Relaxed structures: Fm-3m CaTe(100) on I-42d CuAlS2(110)

6 cells of CaTe(100) on 3 of CuAlS2(110), with [001] along [1-11]; the film is strained by +1.0% and −4.5% in the plane and +0.8% along its normal. The learned potential PET-MAD placed the film on the substrate, for up to three pairs of terminations. DFT then relaxed up to 6 Å on each side of the interface, with the rest of the substrate held and the rest of the film rigid, and the same atoms of each slab alone.

The interface (30 Al, 36 Ca, 30 Cu, 60 S and 36 Te atoms), relaxed in r2SCAN+rVV10:
192
Lattice="6.4192 0 0 0.1767 18.2177 0 0 0 50.4" pbc="T T F"
S 5.421 5.329 7.13
S 3.34 11.401 7.13
S 1.259 17.474 7.13
S 3.221 2.352 7.503
S 1.14 8.424 7.503
S 5.478 14.497 7.503
Cu 2.865 0.174 8.041
Cu 0.784 6.247 8.041
Cu 5.122 12.319 8.041
Al 5.089 3.421 8.052
Al 3.008 9.493 8.052
Al 0.927 15.566 8.052
Cu 4.534 5.835 9.151
Cu 2.453 11.908 9.151
Cu 0.372 17.98 9.151
S 0.036 2.184 9.311
Al 2.129 3.019 9.332
S 4.375 8.257 9.311
Al 6.468 9.092 9.332
S 2.294 14.329 9.311
Al 4.387 15.164 9.332
S 2.254 5.283 9.403
S 0.174 11.355 9.403
S 4.512 17.428 9.403
Al 3.233 0.011 11.198
S 3.211 2.269 11.198
Cu 5.379 3.022 11.157
S 5.436 5.323 11.227
Al 1.153 6.083 11.198
S 1.13 8.342 11.198
Cu 3.298 9.095 11.157
S 3.356 11.396 11.227
Al 5.491 12.156 11.198
S 5.468 14.414 11.198
Cu 1.218 15.167 11.157
S 1.275 17.468 11.227
S 2.205 5.334 13.046
S 0.125 11.406 13.046
S 4.463 17.479 13.046
Al 0 0 13.07
S 6.427 2.257 13.095
Cu 2.169 3.036 13.07
Al 4.338 6.073 13.07
S 4.346 8.33 13.095
Cu 0.088 9.109 13.07
Al 2.257 12.145 13.07
S 2.265 14.402 13.095
Cu 4.427 15.181 13.07
Cu 3.21 0 14.936
Al 5.379 3.036 14.936
S 5.387 5.293 14.912
Cu 1.129 6.073 14.936
Al 3.298 9.109 14.936
S 3.306 11.366 14.912
Cu 5.467 12.145 14.936
Al 1.217 15.181 14.936
S 1.225 17.439 14.912
S 3.246 2.297 14.961
S 1.165 8.37 14.961
S 5.503 14.442 14.961
Cu 0 0 16.802
S 0.036 2.297 16.777
Al 2.169 3.036 16.802
S 2.177 5.293 16.827
Cu 4.338 6.073 16.802
S 4.375 8.37 16.777
Al 0.088 9.109 16.802
S 6.515 11.366 16.827
Cu 2.257 12.145 16.802
S 2.294 14.442 16.777
Al 4.427 15.181 16.802
S 4.434 17.439 16.827
S 3.217 2.257 18.643
S 1.137 8.33 18.643
S 5.475 14.402 18.643
Al 3.21 0 18.668
Cu 5.379 3.036 18.668
S 5.415 5.334 18.692
Al 1.129 6.073 18.668
Cu 3.298 9.109 18.668
S 3.334 11.406 18.692
Al 5.467 12.145 18.668
Cu 1.217 15.181 18.668
S 1.253 17.479 18.692
S 6.426 2.242 20.481
S 2.19 5.333 20.501
Al 4.312 6.133 20.494
S 0.12 11.39 20.508
S 4.534 17.445 20.484
Cu 2.151 3.027 20.562
S 4.266 8.374 20.597
Cu 6.474 9.084 20.567
Al 2.265 12.127 20.567
S 2.34 14.383 20.553
Cu 4.523 15.137 20.622
Al 0.239 18.185 20.562
Al 5.295 3.038 22.27
S 5.286 5.304 22.345
S 1.478 17.385 22.29
S 3.251 2.164 22.373
Cu 1.118 5.936 22.449
Al 3.109 9.129 22.425
Cu 5.445 12.076 22.415
S 1.001 8.296 22.528
S 3.246 11.378 22.464
S 5.676 14.397 22.479
Al 1.394 15.127 22.466
Cu 3.684 18.073 22.519
Al 1.75 3.468 23.342
Cu 6.28 0.145 23.616
Cu 3.824 6.173 23.802
S 6.416 2.336 24.041
S 4.135 8.362 24.273
Al 6.267 9.191 24.319
S 6.44 11.379 24.332
S 2.556 14.446 24.296
Al 4.698 15.274 24.313
S 1.907 5.297 24.473
Cu 2.184 12.136 24.473
S 4.656 17.479 24.46
Te 5.781 14.649 26.728
Te 0.13 8.489 26.915
Te 2.973 11.596 27.018
Ca 6.175 11.602 27.045
Ca 3.276 8.528 27.1
Ca 2.581 14.691 27.142
Ca 5.8 17.742 27.134
Ca 6.455 5.424 27.203
Te 2.579 17.716 27.342
Ca 2.806 2.509 27.481
Te 5.996 2.494 27.45
Te 3.25 5.539 27.491
Ca 2.903 11.629 30.301
Te 6.115 11.636 30.289
Te 6.203 5.591 30.439
Te 2.991 8.623 30.361
Te 2.8 14.641 30.356
Ca 2.807 17.696 30.428
Te 6.013 17.662 30.424
Te 2.797 2.519 30.547
Ca 6.006 2.514 30.501
Ca 2.98 5.569 30.512
Ca 6.201 8.598 30.453
Ca 6.001 14.67 30.453
Ca 2.808 2.521 33.62
Te 6.018 2.521 33.62
Te 2.838 5.557 33.62
Ca 6.047 5.557 33.62
Ca 2.867 8.594 33.62
Te 6.077 8.594 33.62
Te 2.896 11.63 33.62
Ca 6.106 11.63 33.62
Ca 2.926 14.666 33.62
Te 6.136 14.666 33.62
Te 2.955 17.702 33.62
Ca 6.165 17.702 33.62
Te 2.808 2.521 36.826
Ca 6.018 2.521 36.826
Ca 2.838 5.557 36.826
Te 6.047 5.557 36.826
Te 2.867 8.594 36.826
Ca 6.077 8.594 36.826
Ca 2.896 11.63 36.826
Te 6.106 11.63 36.826
Te 2.926 14.666 36.826
Ca 6.136 14.666 36.826
Ca 2.955 17.702 36.826
Te 6.165 17.702 36.826
Te 6.025 2.525 39.992
Te 2.845 5.561 39.992
Te 6.084 8.598 39.992
Te 2.904 11.634 39.992
Te 6.143 14.67 39.992
Te 2.963 17.706 39.992
Ca 2.818 2.523 40.053
Ca 6.057 5.559 40.053
Ca 2.877 8.595 40.053
Ca 6.116 11.632 40.053
Ca 2.936 14.668 40.053
Ca 6.175 17.704 40.053
Ca 6.019 2.525 43.098
Ca 2.839 5.561 43.098
Ca 6.078 8.598 43.098
Ca 2.898 11.634 43.098
Ca 6.137 14.67 43.098
Ca 2.957 17.707 43.098
Te 2.808 2.527 43.283
Te 6.047 5.563 43.283
Te 2.866 8.599 43.283
Te 6.106 11.636 43.283
Te 2.925 14.672 43.283
Te 6.164 17.708 43.283

The strained slab of Fm-3m CaTe(100) alone (36 Ca and 36 Te atoms), relaxed in r2SCAN+rVV10:
72
Lattice="6.4192 0 0 0.1767 18.2177 0 0 0 30.24" pbc="T T F"
Te 6.014 2.525 7.063
Te 2.832 5.561 7.062
Te 6.073 8.598 7.062
Te 2.893 11.634 7.061
Te 6.132 14.67 7.061
Te 2.952 17.706 7.062
Ca 2.808 2.524 7.248
Ca 6.041 5.561 7.247
Ca 2.863 8.596 7.247
Ca 6.103 11.633 7.247
Ca 2.923 14.668 7.248
Ca 6.163 17.706 7.248
Ca 6.015 2.521 10.286
Ca 2.832 5.558 10.286
Ca 6.073 8.594 10.286
Ca 2.892 11.63 10.284
Te 6.102 11.632 10.349
Te 2.922 14.668 10.35
Ca 6.13 14.668 10.286
Ca 2.954 17.703 10.286
Te 2.805 2.523 10.35
Te 6.043 5.559 10.35
Te 2.863 8.596 10.35
Te 6.163 17.703 10.35
Ca 2.801 2.52 13.516
Te 6.01 2.52 13.516
Te 2.83 5.557 13.516
Ca 6.04 5.557 13.516
Ca 2.86 8.593 13.516
Te 6.069 8.593 13.516
Te 2.889 11.629 13.516
Ca 6.099 11.629 13.516
Ca 2.919 14.665 13.516
Te 6.128 14.665 13.516
Te 2.948 17.702 13.516
Ca 6.158 17.702 13.516
Te 2.801 2.52 16.723
Ca 6.01 2.52 16.723
Ca 2.83 5.557 16.723
Te 6.04 5.557 16.723
Te 2.86 8.593 16.723
Ca 6.069 8.593 16.723
Ca 2.889 11.629 16.723
Te 6.099 11.629 16.723
Te 2.919 14.665 16.723
Ca 6.128 14.665 16.723
Ca 2.948 17.702 16.723
Te 6.158 17.702 16.723
Ca 2.811 2.522 19.949
Te 6.018 2.525 19.889
Te 2.838 5.561 19.889
Ca 6.05 5.559 19.949
Ca 2.87 8.595 19.949
Te 6.077 8.597 19.889
Te 2.897 11.633 19.889
Ca 6.109 11.631 19.949
Ca 2.929 14.667 19.949
Te 6.136 14.67 19.889
Te 2.955 17.706 19.889
Ca 6.168 17.704 19.949
Ca 6.012 2.525 22.995
Ca 2.832 5.561 22.995
Ca 6.071 8.597 22.995
Ca 2.89 11.633 22.995
Ca 6.13 14.67 22.995
Ca 2.949 17.706 22.995
Te 2.8 2.526 23.179
Te 6.039 5.562 23.179
Te 2.859 8.599 23.179
Te 6.098 11.635 23.179
Te 2.918 14.671 23.179
Te 6.157 17.708 23.179
